Relaxed structures: P6/mmm HfB2(0001) on Fm-3m Pt(111)

7 cells of HfB2(0001) on 9 of Pt(111), with [1-540] along [10-1]; the film is strained by +0.7% and +0.7% in the plane and −0.1% along its normal. The learned potential PET-MAD placed the film on the substrate, for up to three pairs of terminations. DFT then relaxed up to 6 Å on each side of the interface, with the rest of the substrate held and the rest of the film rigid, and the same atoms of each slab alone.

The strained slab of P6/mmm HfB2(0001) alone (56 B and 28 Hf atoms), relaxed in r2SCAN+rVV10:
84
Lattice="8.3482 0 0 -4.1741 7.2298 0 0 0 25.6" pbc="T T F"
Hf 7.619 0.61 6.843
Hf 2.252 1.643 6.843
Hf 5.234 2.676 6.843
Hf -0.133 3.708 6.843
Hf 2.848 4.741 6.843
Hf -2.518 5.774 6.843
Hf 0.463 6.807 6.843
B 1.057 0.268 8.514
B 5.833 0.952 8.514
B 4.038 1.3 8.514
B 0.466 1.985 8.514
B -1.329 2.333 8.514
B 3.448 3.018 8.514
B 1.653 3.366 8.514
B -1.919 4.051 8.514
B 4.634 4.399 8.514
B 1.062 5.084 8.514
B -0.732 5.432 8.514
B 4.044 6.117 8.514
B 2.249 6.465 8.514
B -1.323 7.149 8.514
Hf 7.619 0.61 10.248
Hf 2.252 1.643 10.248
Hf 5.234 2.676 10.248
Hf -0.133 3.708 10.248
Hf 2.848 4.741 10.248
Hf -2.518 5.774 10.248
Hf 0.463 6.807 10.248
B 1.059 0.266 11.976
B 5.83 0.954 11.976
B 4.041 1.298 11.976
B 0.463 1.987 11.976
B -1.326 2.331 11.976
B 3.445 3.02 11.976
B 1.656 3.364 11.976
B -1.922 4.053 11.976
B 4.637 4.397 11.976
B 1.06 5.085 11.976
B -0.729 5.43 11.976
B 4.041 6.118 11.976
B 2.252 6.463 11.976
B -1.326 7.151 11.976
Hf 7.619 0.61 13.713
Hf 2.252 1.643 13.713
Hf 5.234 2.676 13.713
Hf -0.133 3.708 13.713
Hf 2.848 4.741 13.713
Hf -2.518 5.774 13.713
Hf 0.463 6.807 13.713
B 1.06 0.264 15.427
B 5.831 0.953 15.427
B 4.041 1.297 15.427
B 0.464 1.986 15.427
B -1.325 2.33 15.427
B 3.445 3.018 15.427
B 1.656 3.362 15.427
B -1.921 4.051 15.427
B 4.638 4.395 15.427
B 1.06 5.084 15.427
B -0.729 5.428 15.427
B 4.042 6.117 15.427
B 2.253 6.461 15.427
B -1.325 7.15 15.427
Hf 7.618 0.608 17.172
Hf 2.252 1.641 17.172
Hf 5.233 2.674 17.172
Hf -0.134 3.707 17.172
Hf 2.848 4.739 17.172
Hf -2.519 5.772 17.172
Hf 0.463 6.805 17.172
B 1.063 0.265 18.764
B 5.832 0.951 18.762
B 4.045 1.298 18.764
B 0.465 1.984 18.762
B -1.322 2.331 18.764
B 3.447 3.017 18.762
B 1.659 3.364 18.764
B -1.92 4.05 18.762
B 4.641 4.396 18.764
B 1.062 5.082 18.762
B -0.726 5.429 18.764
B 4.043 6.115 18.762
B 2.256 6.462 18.764
B -1.324 7.148 18.762
